Relaxed surfaces of Cs2Ta2Te3S3 (C2)

Miller indices refer to the conventional cell with roughly a = 7.7 Å, b = 13.4 Å, c = 6.1 Å, beta = 90.8°. A slab's termination, or an adsorbate's site, needn't be the most stable one. Unless it was free, the lattice is the bulk crystal's, which may come from another functional.

A (20-1) slab (8 Cs, 12 S, 8 Ta and 12 Te atoms), relaxed in r2SCAN+rVV10 with the first 14 atoms held:
40
Lattice="9.8962 0 0 -0.767 9.8664 0 0 0 29.7139" pbc="T T F"
Te -0.038 4.551 13.108
Cs 1.85 1.144 13.19
S 6.684 6.368 13.19
Te 4.627 9.391 13.273
Ta 8.748 7.066 14.262
S 7.907 9.189 14.569
Cs 6.907 2.759 14.857
Te 1.529 7.641 14.857
S 3.345 4.254 15.145
Ta 1.163 4.928 15.452
Te 3.8 0.999 16.441
S 0.627 2.816 16.524
Cs 4.922 7.458 16.524
Te 8.466 5.839 16.606
S 5.997 1.833 8.587
Te 1.989 3.583 8.734
Cs -0.437 9.742 8.659
Ta 3.991 2.181 9.621
Te 6.037 8.052 9.69
S 3.5 0.013 10.121
Cs 7.687 4.728 10.096
Ta 5.99 0.481 10.88
Te 8.437 1.396 11.505
S 4.82 2.799 11.653
Cs 3.195 6.159 11.7
S -0.518 7.83 11.796
Ta 7.196 8.528 12.279
Ta 2.729 3.528 17.474
S 1.877 5.633 17.891
S 7.184 0.739 18.021
Cs 0.112 9.007 18.202
Te 5.385 4.182 18.264
Ta 4.708 1.623 18.877
S 3.789 9.03 19.543
Cs 8.812 3.618 19.711
Te 2.342 2.246 19.982
Ta 5.935 9.707 20.051
Te 6.974 7.112 20.357
S 6.047 1.813 21.041
Te 8.17 9.245 21.644

A (111) slab (6 Cs, 9 S, 6 Ta and 9 Te atoms), relaxed in r2SCAN+rVV10 with the first 10 atoms held:
30
Lattice="7.773 0 0 -3.7885 9.2458 0 0 0 28.4791" pbc="T T F"
Te -1.855 8.358 12.719
Te 2.038 8.258 12.764
Ta 4.131 6.514 13.417
S 2.233 4.679 13.504
S 5.6 4.591 13.629
Te 3.86 1.436 15.093
Cs -0.044 1.542 15.052
Ta 3.757 4.095 15.131
S 3.949 6.666 15.709
Cs 0.131 6.948 15.76
Te -1.239 3.369 7.587
Te 1.512 3.425 7.742
Ta 0.097 1.495 9.144
S 2.319 9.171 9.141
S -2.056 9.107 9.233
Te 3.958 5.748 10.422
Cs 0.047 5.682 10.576
Ta 3.895 8.328 10.79
Cs 3.97 2.069 11.126
S 0.032 1.91 11.358
Te 5.824 4.1 17.323
Te 1.915 4.12 17.366
Ta 3.882 2.324 17.646
S 2.116 0.268 18.007
S 5.58 0.263 18.031
Cs 3.932 6.803 19.248
Ta 3.834 0.08 19.484
Cs -0.03 2.431 20.104
S 3.835 2.263 20.246
Te 0.029 7.167 20.92

A (110) slab (4 Cs, 6 S, 4 Ta and 6 Te atoms), relaxed in r2SCAN+rVV10 with the first 8 atoms held:
20
Lattice="6.2021 0 0 -0.0767 7.7727 0 0 0 27.6122" pbc="T T F"
Te 6.125 2.025 11.58
Te 5.985 5.904 11.623
S 3.142 3.968 12.43
Cs 3.024 0.148 12.67
Te 6.189 0.059 14.942
Cs 6.049 3.927 14.991
S 2.948 1.767 16.245
S 2.753 6.171 16.224
Te 0.043 3.944 8.087
Cs 0.232 0.022 8.39
S 2.918 2.317 9.486
S 3.06 5.69 9.55
Ta 4.603 3.8 10.144
Ta 1.677 4.16 10.699
Ta 4.324 7.739 16.914
Ta 1.499 0.233 17.503
Te 5.944 5.977 18.43
Te 5.931 2.013 18.455
Cs 2.857 4.039 19.115
S 3.083 0.099 19.156

A (311) slab (10 Cs, 15 S, 10 Ta and 15 Te atoms), relaxed in r2SCAN+rVV10 with the first 20 atoms held:
50
Lattice="9.9919 0 0 4.8474 13.8813 0 0 0 29.4818" pbc="T T F"
Ta 4.981 9.689 12.718
Cs 7.048 5.447 12.883
Te 9.576 12.432 12.867
Cs 8.207 0.017 13.25
S 10.865 7.054 13.4
Te 12.566 10.23 14.045
Te 10.046 3.235 14.058
S 5.959 11.605 14.252
S 3.42 5.135 14.493
Ta 3.18 7.55 14.59
Ta 11.076 5.474 15.064
Cs 3.151 1.231 15.23
Te 5.679 8.216 15.214
Cs 9.157 9.683 15.597
S 6.968 2.838 15.747
Te 8.668 6.014 16.391
Te 10.996 12.901 16.405
S 12.054 7.389 16.598
S 9.514 0.919 16.839
Ta 9.274 3.334 16.936
Cs 14.62 13.812 8.533
S 4.009 1.782 8.945
Te 7.941 11.777 9.227
Te 8.067 3.433 9.457
Ta 6.048 1.896 10.027
S 11.367 13.554 9.994
Ta 8.795 13.788 10.681
Cs 10.78 9.578 10.784
S 4.726 11.33 11.052
Cs 2.34 4.215 11.159
Te 3.99 7.466 11.62
Te 1.582 0.658 11.681
S 5.255 2.066 12.129
S 7.333 9.358 12.112
Ta 6.922 11.703 12.131
Ta 7.245 1.347 17.483
Cs 4.165 10.942 17.503
Te 1.742 4.029 17.634
Cs 5.241 5.345 17.755
S 7.592 12.384 17.765
Te 4.741 1.787 18.831
S 10.257 10.524 18.916
S 8.12 3.117 18.962
Ta 10.269 13.064 19.048
Te 7.054 8.487 19.19
Ta 8.1 11.06 19.506
Cs 1.229 0.972 19.987
Te 12.618 13.469 20.049
Te 5.874 10.238 20.972
S 8.764 12.751 20.973

A (13-1) slab (8 Cs, 12 S, 8 Ta and 12 Te atoms), relaxed in r2SCAN+rVV10 with the first 15 atoms held:
40
Lattice="9.877 0 0 -0.7588 9.963 0 0 0 29.4582" pbc="T T F"
Te 3.798 0.864 12.91
Cs 1.899 4.138 12.859
Te 8.321 5.939 12.863
S 6.363 8.877 12.996
Ta 5.557 6.503 13.828
S 3.514 7.468 14.283
Cs 0 9.064 14.615
Te 5.354 3.981 14.653
S 8.737 2.596 14.805
Ta 8.118 4.891 15.301
Cs 5.697 0.519 16.167
Te 2.242 2.32 16.171
Te 6.838 7.208 16.218
S 0.284 5.258 16.303
Ta 9.355 2.884 17.136
S 1.554 0.058 8.337
Te 9.264 3.897 8.625
Ta 1.014 2.047 9.394
Te 4.564 9.505 9.471
Cs 8.025 7.845 9.557
S 3.13 2.667 9.895
Ta 2.876 0.071 10.482
Te 1.56 7.56 11.207
S 0.492 1.087 11.396
Cs 6.888 2.596 11.368
S 4.937 6.192 11.496
Ta 4.287 8.423 12.071
S 7.312 3.87 17.631
Cs 3.685 5.549 17.762
S 1.912 8.897 17.768
Te 8.999 0.322 17.995
Ta 1.673 1.301 18.563
Cs 9.103 6.915 19.229
S 4.071 1.647 19.346
Te 0.769 3.589 19.659
Ta 2.73 9.408 19.827
Te 5.406 8.449 20.088
Cs 7.193 2.183 20.771
S 0.712 9.919 20.782
Te 3.303 7.206 21.406
